Relaxed crystal structures

HgSiN2 (I-42d), relaxed in r2SCAN:
{"group": "I-42d", "cell": {"a": 4.842, "c": 8.295}, "sites": [["Hg", "4a", 0, 0, 0], ["Si", "4b", 0, 0, 0.5], ["N", "8d", 0.353, 0.25, 0.125]]}
